Hexagonal BaMgOPo from first principles

BaMgOPo was modelled from BaCdOPo (P63mc; itself a constructed crystal) by replacing Cd by Mg.

How was it computed?
r2SCAN: meta-GGA DFT (our DFT code), gave the structure
HSE06: hybrid DFT (VASP), at the r2SCAN geometry
PBEsol: plane-wave DFT (our DFT code), relaxed for itself

Computing times, on virtual CPUs of a shared Intel Xeon server
Method | k-points | One run
r2SCAN (our DFT code) | 6×6×2 | 97 s on 1 CPU
PBEsol (our DFT code) | 6×6×2 | 67 s on 1 CPU
r2SCAN+rVV10 (our DFT code) | 6×6×2 | 79 s on 2 CPUs
HSE06 (VASP) | 4×4×1 | not given
One run is the wall time to compute the 8-atom cell from scratch, at fixed geometry with those k-points, plus any analysis of its bands, orbitals and charges, which differs between methods.

Spin-orbit coupling splits the 6p bands of Po by 2 eV or more, so the gaps, masses and densities of states of a method without it are rough.

Where are the atoms?
Hexagonal, P63mc (No. 186), with a = 4.464 Å, c = 13.246 Å
O 2a (0, 0, 0.0529)
Mg 2a (0, 0, 0.1959)
Ba 2b (2/3, 1/3, 0.4985)
Po 2b (1/3, 2/3, 0.2906)

Ba has 3 O at 2.68 Å; Mg has 1 O at 1.89 and 3 Po at 2.87 Å.

What does the calculation predict?
Property | r2SCAN | HSE06 | PBEsol
Band gap (eV) | 2.37 | 2.58 | 1.72
Formation energy (eV/atom) | −2.008 | n/a | −1.795
Volume per atom (Å³) | 28.58 | n/a | 27.72
Mean static permittivity | 10.8 | n/a | 11.7
Bulk modulus (GPa) | n/a | n/a | 41
Harmonic-mean electron mass (m_e) | 0.205 | n/a | 0.172
Harmonic-mean hole mass (m_e) | 0.42 | n/a | 0.36
Long-wavelength refractive index | 2.23 | n/a | 2.39
Shear modulus (GPa) | n/a | n/a | 20
Debye temperature from elasticity (K) | n/a | n/a | 202
Highest TO phonon at Γ (cm⁻¹) | 632 | n/a | 613

In r2SCAN the gap is direct; the valence edge is mainly Po p.

What is known of its stability?
At 0 K, r2SCAN finds no imaginary vibration at the zone centre.